Relaxed structures from a DFT study of these cases:
- an O vacancy with added H and F near the interface of amorphous Al2O3 on amorphous InGaZnO4
- an O vacancy near the interface of amorphous Al2O3 on amorphous InGaZnO4

They can include metastable forms and reference structures, such as a clean host or a free molecule. Learned potentials proposed many of the starting structures, and made any amorphous part.

A periodic cell (Al52FGa20HIn20O157Zn20, charge +2), relaxed in r2SCAN:
271
Lattice="11 0 0 0 11 0 0 0 25.6374" pbc="T T T"
O 7.589 9.397 0.127
Ga 8.335 3.62 0.152
O 0.26 9.921 0.204
H 8.593 6.076 0.396
In 2.583 3.937 0.464
Zn 3.531 0.529 0.707
F 5.828 7.526 0.817
Zn 6.596 10.849 0.758
O 8.943 5.387 0.989
O 3.905 5.47 1.14
In 3.53 7.57 1.127
O 1.409 7.77 1.135
In 9.407 9.091 1.056
O 5.786 3.095 1.189
Ga 5.67 4.997 1.18
In 0.078 6.16 1.236
O 3.031 2.219 1.632
Zn 0.021 2.848 1.623
O 9.103 2.813 1.591
O 3.333 9.773 1.601
O 0.353 0.925 1.702
Zn 1.45 9.746 1.823
O 0.934 4.44 2.184
O 5.55 0.245 2.276
O 9.682 7.472 2.514
Ga 5.822 2.007 2.62
O 8.806 10.47 2.578
O 6.399 5.517 2.829
Ga 10.374 0.276 3.121
Zn 8.438 5.886 3.083
O 4.355 7.674 3.09
Ga 2.872 2.007 3.444
Zn 8.85 2.834 3.51
O 0.422 9.698 3.496
In 4.304 9.869 3.516
O 1.109 6.675 3.632
O 7.212 1.907 3.782
O 4.63 2.646 3.904
Ga 1.324 4.823 3.992
Ga 10.792 7.937 3.951
O 2.893 0.323 4.118
Zn 5.034 4.679 4.091
O 9.314 4.539 4.222
Zn 2.92 7.078 4.304
O 10.066 1.476 4.443
O 1.647 2.961 4.37
In 6.063 7.362 4.352
O 6.129 9.423 4.418
In 7.592 10.894 4.405
O 3.211 5.146 4.553
O 7.956 6.871 4.99
Zn 1.625 10.131 5.029
O 3.028 8.8 5.141
O 6.229 4.132 5.534
Ga 5.684 2.349 5.57
Zn 0.09 2.747 5.641
O 10.7 8.033 5.738
O 8.919 10.122 5.808
O 0.801 4.831 5.867
In 8.303 4.939 5.985
O 6.626 0.886 6.059
O 5.071 6.756 6.117
In 2.734 3.972 6.362
O 4.085 2.257 6.567
Zn 0.311 6.461 6.737
In 8.755 8.204 6.705
O 0.964 10.657 6.77
In 3.937 8.245 6.978
In 9.919 0.413 7.091
Zn 2.734 0.834 7.112
O 9.68 2.545 7.094
O 1.444 2.457 7.169
Zn 5.638 5.347 7.416
O 9.424 6.225 7.38
O 4.182 10.33 7.375
O 1.825 7.555 7.591
O 7.417 4.428 7.812
O 6.995 8.744 7.786
In 6.365 10.788 7.792
Ga 0.896 9.152 7.877
O 3.959 4.462 7.982
O 8.349 0.355 8.504
Ga 4.331 2.683 8.54
O 10.162 8.89 8.458
O 6.001 1.878 8.642
In 8.014 2.551 8.564
In 0.212 3.059 8.779
Zn 8.521 5.526 9.04
O 3.281 1.13 9.099
O 4.204 8.255 9.095
O 10.854 0.989 9.264
O 5.917 6.055 9.299
Ga 3.853 10.146 9.294
O 1.944 9.686 9.363
Zn 2.253 7.506 9.586
O 9.436 3.836 9.653
In 6.315 8.107 9.67
O 5.647 10.384 9.914
Zn 1.566 0.499 9.974
O 1.638 3.902 10.004
Ga 9.983 7.944 10.087
O 8.311 7.09 10.214
O 4.485 3.382 10.379
Ga 4.691 5.244 10.382
O 0.462 6.92 10.374
In 9.311 0.215 10.488
Zn 5.962 1.377 10.568
O 7.889 1.768 10.687
O 3.18 6.343 10.797
Ga 2.82 2.995 11.18
O 9.743 9.361 11.291
O 2.071 1.381 11.575
In 1.182 5.332 11.62
In 9.13 3.064 11.722
O 3.425 9.333 11.771
O 5.41 5.888 12.045
Zn 7.496 6.379 11.988
Ga 4.228 7.477 11.975
O 5.931 8.419 11.985
O 5.157 1.212 12.276
O 10.967 3.645 12.3
Zn 5.065 10.298 12.31
O 10.056 1.005 12.429
O 8.11 4.671 12.477
O 2.787 4.17 12.571
Ga 0.852 1.251 12.913
Ga 9.81 8.94 13.106
O 8.319 7.776 13.263
Ga 2.298 9.119 13.253
Zn 4.327 4.837 13.439
O 0.551 8.282 13.394
O 3.237 7.367 13.492
O 0.543 5.62 13.64
Ga 5.953 2.012 13.682
O 7.821 2.203 13.748
Ga 6.7 8.451 13.808
O 1.502 10.757 13.793
O 5.871 3.814 14.027
Al 0.038 3.997 14.101
Al 7.72 4.096 14.097
O 6.277 10.21 14.057
O 0.726 2.344 14.353
Al 0.643 7.004 14.636
O 9.525 10.003 14.58
In 9.325 1.117 14.79
O 9.399 3.826 14.877
O 7.441 5.608 15.076
O 3.097 9.267 15.067
O 5.719 7.629 15.24
O 4.112 5.709 15.321
Al 3.625 7.535 15.305
O 5.337 1.46 15.377
Al 1.906 10.475 15.528
O 10.212 7.284 15.614
O 1.968 6.788 15.734
Al 6.197 10.943 15.666
O 3.046 3.388 15.756
Al 5.799 5.734 15.845
O 0.672 4.253 15.99
Al 2.446 5.051 16.043
Al 8.656 6.523 16.036
Al 1.375 2.505 16.059
Al 9.828 9.024 16.079
O 7.837 0.342 16.224
O 2.224 0.988 16.277
O 8.173 8.276 16.339
O 0.487 9.702 16.332
Al 4.591 2.787 16.368
O 10.497 1.888 16.541
Al 9.779 3.594 16.69
O 5.717 4.138 16.781
O 5.542 9.777 16.805
Al 6.509 8.238 16.938
O 8.933 5.19 17.212
O 8.05 2.862 17.263
O 3.954 7.69 17.278
O 6.631 6.412 17.399
Al 7.254 4.387 17.628
Al 7.894 1.195 17.769
O 2.509 5.212 17.819
Al 4.193 9.332 17.84
O 2.751 10.205 17.751
O 4.278 1.968 17.89
O 1.54 2.59 18.034
Al 1.013 9.611 18.036
Al 2.637 1.069 18.11
Al 2.73 6.88 18.304
O 10.333 3.548 18.498
O 1.378 7.969 18.531
O 10.178 9.114 18.478
O 6.472 0.588 18.648
Al 10.874 1.805 18.611
Al 1.184 4.304 18.659
O 6.741 8.528 18.723
O 0.845 0.212 18.826
O 9.301 0.849 18.771
O 0.158 5.755 18.96
Al 9.47 5.071 19.216
Al 7.223 6.822 19.156
Al 10.711 7.468 19.245
O 8.963 6.863 19.326
Al 5.092 1.568 19.431
O 7.461 4.786 19.351
O 4.569 9.388 19.645
Al 9.495 10.312 19.608
Al 6.39 10.023 19.762
O 3.355 0.938 19.873
O 3.492 6.742 19.911
O 1.967 4.221 20.336
O 0.458 1.932 20.437
O 5.927 2.892 20.433
O 5.986 6.449 20.401
O 8.006 10.173 20.472
Al 0.961 0.208 20.702
Al 4.853 7.809 20.719
Al 6.181 4.696 20.802
O 5.609 0.41 20.894
O 9.749 4.709 20.945
O 2.087 9.772 20.859
Al 3.747 10.526 20.911
O 0.114 7.532 20.973
Al 2.978 5.5 21.057
O 10.44 10.361 21.06
Al 1.316 3.009 21.466
O 6.19 8.829 21.507
Al 6.601 1.755 21.701
Al 0.06 5.809 21.749
O 4.417 4.675 21.773
Al 1.665 8.17 21.752
O 3.631 8.164 22.02
O 1.818 6.293 22.113
Al 7.635 9.615 22.09
O 8.243 2.361 22.222
Al 8.896 4.178 22.412
O 7.178 4.857 22.363
O 0.987 0.459 22.53
O 2.696 2.444 22.503
O 0.468 3.999 22.616
O 3.85 10.924 22.722
Al 10.618 10.225 22.844
Al 4.15 3.333 22.905
O 7.149 0.147 23.025
O 9.861 6.004 23.044
O 9.063 9.057 22.975
O 5.551 2.225 23.093
Al 2.455 0.838 23.301
O 0.762 8.835 23.273
Al 5.386 0.006 23.624
Al 8.46 1.375 23.724
Al 4.176 8.101 23.655
Al 6.668 5.752 23.796
Al 9.394 7.486 23.757
O 5.323 6.821 24.003
O 9.947 0.479 24.133
O 9.327 3.729 24.182
O 5.403 9.313 24.215
Al 0.106 3.972 24.306
O 7.77 7.055 24.363
O 4.124 3.479 24.671
O 2.867 8.121 24.791
O 2.14 0.539 24.968
Al 5.704 2.555 25.038
Al 6.529 8.174 24.985
Al 1.06 8.423 25.018
O 7.486 2.021 25.066
O 5.188 0.793 25.224
O 6.692 4.643 25.206
O 1.034 5.153 25.233
O 0.552 2.577 25.304
O 10.313 7.643 25.271
Al 0.402 0.749 25.45

A periodic cell (Al52FGa20HIn20O157Zn20, charge +2), relaxed in r2SCAN:
271
Lattice="11 0 0 0 11 0 0 0 25.6374" pbc="T T T"
Ga 8.287 3.595 0.062
O 7.678 9.374 0.237
O 0.344 9.989 0.191
In 2.342 3.836 0.428
Ga 5.222 4.76 0.378
H 8.654 6.058 0.363
Zn 3.599 0.503 0.716
F 5.842 7.422 0.738
O 9.03 5.375 0.938
O 5.823 3.052 1.014
O 3.74 5.415 1.13
In 9.562 9.098 1.067
In 3.534 7.553 1.157
O 1.407 7.829 1.161
In 0.108 6.206 1.284
Zn 6.988 10.647 1.434
Zn 10.822 2.945 1.543
O 0.268 1.038 1.636
O 3.049 2.226 1.602
O 8.931 2.817 1.574
O 3.334 9.764 1.584
Zn 1.471 9.786 1.842
O 5.433 0.323 2.174
O 0.861 4.429 2.184
Ga 5.75 2.087 2.531
O 9.665 7.493 2.531
O 8.728 10.54 2.502
Zn 8.367 5.832 2.936
O 6.437 5.726 3.001
Ga 10.326 0.366 3.052
O 4.332 7.718 3.09
Ga 2.845 2.032 3.411
O 0.325 9.756 3.448
Zn 8.729 2.908 3.509
In 4.29 9.884 3.508
O 1.092 6.693 3.616
O 7.113 1.915 3.749
O 4.595 2.708 3.849
Ga 1.308 4.83 3.976
Zn 5.058 4.766 3.972
Ga 10.763 7.943 3.978
O 2.849 0.332 4.062
O 9.276 4.594 4.186
O 6.224 9.496 4.212
O 1.605 2.954 4.348
Zn 2.932 7.087 4.316
In 6.145 7.406 4.31
O 9.941 1.52 4.383
O 3.196 5.15 4.519
In 7.649 10.991 4.543
Zn 1.581 10.135 4.983
O 8.014 7.027 5.144
O 3.013 8.833 5.136
Ga 5.672 2.397 5.51
O 6.19 4.175 5.526
Zn 0.047 2.739 5.616
O 0.783 4.83 5.84
O 10.786 8.097 5.767
In 8.277 5.057 5.944
O 8.981 10.161 5.861
O 6.63 0.961 6.108
O 5.088 6.811 6.074
In 2.731 3.967 6.311
O 4.075 2.252 6.52
Zn 0.337 6.458 6.727
In 8.785 8.239 6.753
O 1 10.668 6.756
In 3.953 8.258 6.969
Zn 2.732 0.837 7.079
O 1.436 2.462 7.137
O 9.696 2.509 7.099
In 9.97 0.392 7.211
Zn 5.625 5.345 7.346
O 9.487 6.249 7.407
O 4.208 10.342 7.368
O 1.863 7.535 7.581
O 7.444 4.463 7.772
O 7.011 8.804 7.823
Ga 0.924 9.127 7.81
In 6.35 10.834 7.84
O 3.945 4.464 7.946
O 10.19 8.934 8.443
O 8.33 0.374 8.539
In 8.005 2.578 8.523
Ga 4.308 2.69 8.499
O 5.988 1.916 8.639
In 0.22 3.065 8.749
Zn 8.552 5.532 9.014
O 3.257 1.145 9.067
O 4.214 8.273 9.096
O 10.84 0.994 9.278
O 5.897 6.049 9.251
O 1.946 9.681 9.324
Ga 3.845 10.16 9.281
O 9.448 3.843 9.629
Zn 2.255 7.526 9.582
In 6.312 8.088 9.654
Zn 1.556 0.483 9.953
O 1.646 3.886 9.987
O 5.602 10.44 9.961
Ga 9.986 7.951 10.052
O 8.314 7.089 10.193
Ga 4.679 5.24 10.339
O 4.473 3.375 10.358
O 0.458 6.923 10.351
In 9.268 0.24 10.509
Zn 5.924 1.48 10.578
O 7.862 1.815 10.681
O 3.169 6.332 10.774
Ga 2.814 2.971 11.171
O 9.729 9.366 11.253
O 2.067 1.352 11.563
In 1.185 5.318 11.581
In 9.14 3.09 11.681
O 3.41 9.315 11.759
Ga 4.218 7.469 11.95
O 5.404 5.879 12.009
Zn 7.489 6.37 11.963
O 5.922 8.411 11.953
Zn 5.077 10.305 12.209
O 5.113 1.226 12.277
O 10.991 3.6 12.27
O 10.037 1.004 12.423
O 8.108 4.667 12.466
O 2.776 4.15 12.562
Ga 0.842 1.22 12.896
Ga 9.801 8.923 13.05
O 8.303 7.769 13.237
Ga 2.296 9.11 13.242
O 0.545 8.267 13.345
Zn 4.318 4.838 13.409
O 3.239 7.342 13.475
O 0.514 5.594 13.586
Ga 5.919 2.003 13.685
O 7.782 2.184 13.738
Ga 6.678 8.446 13.776
O 1.476 10.729 13.797
O 5.851 3.813 14.021
O 6.266 10.2 14.039
Al 0.041 3.963 14.066
Al 7.708 4.064 14.073
O 0.705 2.298 14.347
O 9.516 10.012 14.506
Al 0.639 6.977 14.571
In 9.319 1.138 14.763
O 9.396 3.77 14.839
O 7.438 5.57 15.061
O 3.055 9.228 15.067
O 5.721 7.598 15.218
O 4.092 5.678 15.324
Al 3.603 7.5 15.287
O 5.332 1.442 15.384
O 10.197 7.27 15.525
Al 1.861 10.43 15.538
O 1.941 6.752 15.692
Al 6.203 10.924 15.651
O 3.03 3.36 15.774
Al 5.79 5.695 15.817
O 0.651 4.228 15.933
Al 2.403 5.02 16.032
Al 8.661 6.502 15.988
Al 9.805 9.006 15.955
Al 1.363 2.472 16.056
O 7.85 0.325 16.208
O 2.197 0.943 16.279
O 8.183 8.259 16.308
Al 4.579 2.759 16.376
O 0.423 9.672 16.353
O 10.508 1.889 16.562
Al 9.811 3.606 16.663
O 5.717 4.107 16.782
O 5.538 9.746 16.785
Al 6.519 8.214 16.908
O 8.082 2.851 17.237
O 8.973 5.191 17.164
O 3.927 7.659 17.242
O 6.648 6.383 17.372
Al 7.287 4.379 17.578
O 2.706 10.129 17.748
Al 7.906 1.185 17.753
O 2.378 5.211 17.811
Al 4.178 9.299 17.808
O 4.251 1.905 17.878
O 1.541 2.568 18.025
Al 2.601 1.013 18.106
Al 0.955 9.555 18.065
Al 2.714 6.858 18.281
O 10.371 3.595 18.504
O 1.302 7.866 18.509
O 6.484 0.555 18.625
Al 10.883 1.804 18.594
O 10.199 9.106 18.628
O 6.787 8.499 18.691
O 0.847 0.201 18.812
O 9.304 0.875 18.785
Al 1.222 4.234 18.782
Al 7.251 6.792 19.116
O 7.485 4.732 19.312
Al 9.456 4.994 19.341
O 9.001 6.784 19.309
Al 5.077 1.51 19.401
Al 10.7 7.463 19.368
O 0.238 5.653 19.502
O 4.586 9.34 19.608
Al 6.413 9.979 19.739
Al 9.516 10.359 19.658
O 3.55 6.707 19.835
O 3.326 0.873 19.876
O 2.184 4.069 20.314
O 0.516 1.955 20.422
O 5.916 2.831 20.386
O 6.025 6.409 20.357
O 8.015 10.169 20.48
Al 1.023 0.221 20.685
Al 6.164 4.643 20.732
Al 4.877 7.761 20.682
O 2.089 9.711 20.83
O 5.585 0.348 20.859
Al 3.756 10.45 20.9
Al 3.034 5.469 20.984
O 9.594 4.646 21.082
O 0.028 7.622 21.089
O 10.464 10.465 21.094
Al 1.448 2.948 21.494
O 6.229 8.766 21.452
Al 0.095 5.753 21.628
Al 6.51 1.68 21.676
O 4.469 4.678 21.709
Al 1.664 8.15 21.766
O 1.855 6.298 21.965
O 3.687 8.099 22.015
Al 7.673 9.523 22.069
O 8.201 2.124 22.172
Al 8.725 3.849 22.346
O 7.154 4.74 22.279
O 1.105 0.48 22.507
O 0.601 4.031 22.528
O 2.824 2.442 22.564
O 3.89 10.817 22.711
Al 10.704 10.248 22.841
Al 4.23 3.417 22.92
O 9.138 9.056 22.947
O 5.604 2.311 23.071
O 7.095 10.97 23.07
O 10.265 6.027 23.22
Al 2.567 0.829 23.318
O 0.838 8.871 23.299
Al 8.41 1.155 23.701
Al 6.728 5.735 23.66
Al 9.517 7.491 23.716
Al 4.185 7.816 23.655
Al 5.373 10.688 23.676
O 5.172 6.41 23.954
O 9.994 0.468 24.102
O 9.27 3.784 24.066
Al 10.996 4.364 24.13
O 7.773 7.106 24.159
O 5.441 9.016 24.193
O 4.236 3.593 24.716
O 2.892 8.019 24.796
Al 5.747 2.29 24.943
O 2.16 0.681 24.983
O 7.526 1.945 24.989
Al 1.11 8.433 25.033
O 5.091 0.669 25.087
O 6.825 4.694 25.094
Al 6.687 8.182 25.083
O 0.483 2.761 25.245
O 1.038 5.287 25.233
O 10.325 7.702 25.284
Al 0.42 0.868 25.407

A periodic cell (Al52FGa20HIn20O157Zn20, charge +2), relaxed in HSE06:
271
Lattice="11 0 0 0 11 0 0 0 25.6374" pbc="T T T"
Ga 8.361 3.665 0.072
O 7.625 9.362 0.109
O 0.318 10.004 0.194
H 8.697 6.122 0.347
In 2.587 3.944 0.369
Zn 3.537 0.571 0.703
F 5.887 7.506 0.742
Zn 6.532 10.707 0.783
O 9.041 5.434 0.933
In 9.453 9.149 1.04
O 3.927 5.478 1.082
In 3.575 7.578 1.086
O 1.469 7.826 1.127
O 5.822 3.096 1.155
Ga 5.688 5.003 1.153
In 0.141 6.223 1.236
O 9.064 2.876 1.54
Zn 10.981 2.971 1.487
O 0.338 1.048 1.629
O 3.052 2.278 1.598
O 3.377 9.8 1.571
Zn 1.493 9.789 1.799
O 0.914 4.494 2.189
O 5.555 0.268 2.27
O 9.712 7.52 2.501
Ga 5.868 2.022 2.594
O 8.843 10.506 2.56
O 6.408 5.538 2.802
Ga 10.404 0.356 3.048
Zn 8.46 5.924 3.029
O 4.389 7.708 3.049
Ga 2.902 2.05 3.406
Zn 8.86 2.869 3.466
O 0.441 9.765 3.458
In 4.32 9.899 3.492
O 1.134 6.723 3.62
O 7.239 1.909 3.769
O 4.667 2.659 3.871
Ga 10.822 7.995 3.919
Ga 1.354 4.858 3.97
O 2.905 0.353 4.055
Zn 5.052 4.694 4.065
O 9.266 4.576 4.205
Zn 2.949 7.113 4.257
In 6.073 7.407 4.332
O 10.102 1.539 4.379
O 1.711 3.001 4.371
O 6.16 9.459 4.357
In 7.629 10.918 4.401
O 3.235 5.183 4.538
O 7.95 6.923 4.975
Zn 1.648 10.171 4.995
O 3.057 8.835 5.107
Ga 5.695 2.36 5.55
O 6.223 4.146 5.527
Zn 0.106 2.763 5.615
O 10.708 8.073 5.704
O 0.818 4.852 5.831
O 8.929 10.16 5.82
In 8.268 5 5.943
O 6.64 0.901 6.048
O 5.1 6.804 6.1
In 2.746 3.971 6.318
O 4.1 2.263 6.545
Zn 0.316 6.487 6.682
In 8.772 8.231 6.676
O 0.986 10.67 6.754
In 3.938 8.264 6.946
In 9.943 0.403 7.124
Zn 2.747 0.86 7.099
O 9.716 2.508 7.104
O 1.457 2.484 7.152
O 9.425 6.259 7.332
O 4.217 10.34 7.338
Zn 5.631 5.357 7.4
O 1.844 7.576 7.563
O 7.444 4.442 7.777
O 7.04 8.774 7.79
In 6.399 10.806 7.778
O 3.959 4.457 7.938
Ga 0.925 9.168 7.857
O 10.195 8.9 8.437
O 8.367 0.374 8.515
In 8.033 2.566 8.537
Ga 4.346 2.695 8.52
O 6.022 1.902 8.636
In 0.226 3.038 8.763
Zn 8.562 5.534 8.993
O 3.297 1.137 9.076
O 4.225 8.271 9.054
Ga 3.883 10.163 9.23
O 10.884 0.98 9.277
O 5.907 6.059 9.29
O 1.983 9.694 9.338
O 9.457 3.837 9.624
Zn 2.266 7.519 9.568
In 6.314 8.102 9.632
O 5.654 10.392 9.886
Zn 1.601 0.491 9.986
O 1.623 3.889 10.003
Ga 9.992 7.952 10.056
O 8.324 7.087 10.188
O 4.465 3.398 10.356
Ga 4.692 5.253 10.385
O 0.465 6.923 10.362
In 9.333 0.238 10.493
Zn 5.995 1.37 10.556
O 7.92 1.786 10.677
O 3.191 6.362 10.785
Ga 2.813 2.997 11.172
O 9.736 9.366 11.261
O 2.082 1.379 11.593
In 1.177 5.324 11.596
In 9.145 3.09 11.691
O 3.412 9.32 11.816
O 5.409 5.891 12.042
Zn 7.506 6.37 11.966
Ga 4.221 7.481 11.981
O 5.918 8.419 11.974
O 5.192 1.207 12.27
O 10.97 3.636 12.287
Zn 5.048 10.299 12.309
O 10.07 1.005 12.426
O 2.787 4.184 12.548
O 8.101 4.655 12.474
Ga 0.862 1.217 12.929
Ga 9.8 8.931 13.063
O 8.302 7.784 13.242
Ga 2.293 9.103 13.286
Zn 4.325 4.842 13.435
O 0.54 8.273 13.381
O 3.246 7.345 13.507
O 0.535 5.601 13.606
Ga 5.944 2.003 13.697
O 7.806 2.187 13.763
Ga 6.678 8.44 13.794
O 1.491 10.732 13.836
O 5.863 3.806 14.035
Al 0.041 3.976 14.082
Al 7.718 4.071 14.09
O 6.255 10.189 14.077
O 0.727 2.326 14.354
O 9.519 10.016 14.527
Al 0.637 6.976 14.598
In 9.312 1.131 14.791
O 9.402 3.795 14.86
O 7.442 5.573 15.082
O 3.059 9.224 15.098
O 5.733 7.596 15.245
O 4.1 5.681 15.349
Al 3.602 7.496 15.315
O 5.332 1.445 15.39
O 10.19 7.263 15.544
Al 1.873 10.428 15.581
O 1.942 6.752 15.714
Al 6.196 10.928 15.678
O 3.037 3.369 15.793
Al 5.797 5.696 15.841
O 0.656 4.235 15.958
Al 8.653 6.503 16.024
Al 9.811 8.997 15.967
Al 1.367 2.485 16.066
Al 2.408 5.025 16.053
O 7.839 0.339 16.223
O 2.196 0.956 16.296
O 8.188 8.262 16.338
Al 4.584 2.763 16.392
O 0.425 9.664 16.372
O 10.501 1.895 16.557
Al 9.81 3.611 16.677
O 5.726 4.108 16.798
O 5.543 9.747 16.81
Al 6.519 8.21 16.93
O 8.972 5.189 17.192
O 8.085 2.858 17.261
O 3.931 7.66 17.264
O 6.659 6.378 17.392
Al 7.29 4.382 17.605
O 2.702 10.134 17.739
Al 7.901 1.193 17.768
O 2.387 5.221 17.827
Al 4.174 9.303 17.819
O 4.256 1.915 17.896
O 1.536 2.574 18.034
Al 2.604 1.021 18.12
Al 0.959 9.555 18.084
Al 2.727 6.86 18.311
O 10.37 3.596 18.518
O 1.321 7.875 18.546
O 6.483 0.567 18.646
Al 10.883 1.806 18.593
O 10.209 9.101 18.635
O 6.764 8.483 18.715
O 0.846 0.204 18.821
O 9.309 0.87 18.776
Al 1.216 4.247 18.776
Al 7.251 6.783 19.142
O 7.481 4.736 19.342
Al 9.46 5.011 19.347
O 9.001 6.794 19.305
Al 5.073 1.504 19.424
Al 10.703 7.461 19.376
O 0.234 5.66 19.489
O 4.577 9.346 19.611
Al 9.511 10.354 19.649
Al 6.401 9.975 19.756
O 3.343 0.859 19.873
O 3.583 6.695 19.855
O 2.188 4.089 20.305
O 0.501 1.957 20.416
O 5.919 2.83 20.426
O 6.04 6.405 20.402
O 8.01 10.181 20.469
Al 0.983 0.224 20.696
Al 4.898 7.773 20.684
Al 6.168 4.646 20.787
O 2.056 9.737 20.838
O 5.591 0.34 20.876
Al 3.738 10.433 20.916
Al 3.048 5.467 21.006
O 9.578 4.721 21.103
O 0.02 7.621 21.095
O 10.432 10.462 21.098
O 6.243 8.787 21.449
Al 1.432 2.968 21.458
Al 6.573 1.657 21.663
Al 0.107 5.776 21.655
O 4.47 4.656 21.763
Al 1.643 8.171 21.765
O 1.875 6.332 21.956
O 3.685 8.198 21.975
Al 7.676 9.565 22.072
O 8.222 2.21 22.174
Al 8.735 3.927 22.376
O 7.115 4.735 22.375
O 1.036 0.48 22.516
O 2.784 2.407 22.49
O 0.608 4.051 22.503
O 3.856 10.864 22.726
Al 4.222 3.302 22.881
Al 10.657 10.253 22.852
O 7.157 0.069 23.02
O 9.12 9.054 22.957
O 5.553 2.111 23.072
Al 2.501 0.835 23.292
O 10.33 6.042 23.256
O 0.807 8.881 23.296
Al 4.223 8.111 23.616
Al 5.397 10.993 23.612
Al 8.429 1.265 23.71
Al 9.552 7.495 23.737
Al 6.715 5.739 23.766
O 5.392 6.834 23.94
O 9.966 0.494 24.116
O 9.309 3.817 24.076
Al 0.073 4.32 24.144
O 7.864 7.045 24.214
O 5.459 9.298 24.186
O 4.205 3.478 24.637
O 2.92 8.137 24.763
Al 6.605 8.139 24.905
O 2.159 0.657 24.961
O 7.507 2.067 24.98
Al 5.724 2.501 25.039
Al 1.108 8.483 25.031
O 5.218 0.754 25.227
O 0.521 2.751 25.189
O 6.759 4.719 25.228
O 1.127 5.256 25.237
O 10.345 7.735 25.312
Al 0.42 0.88 25.403
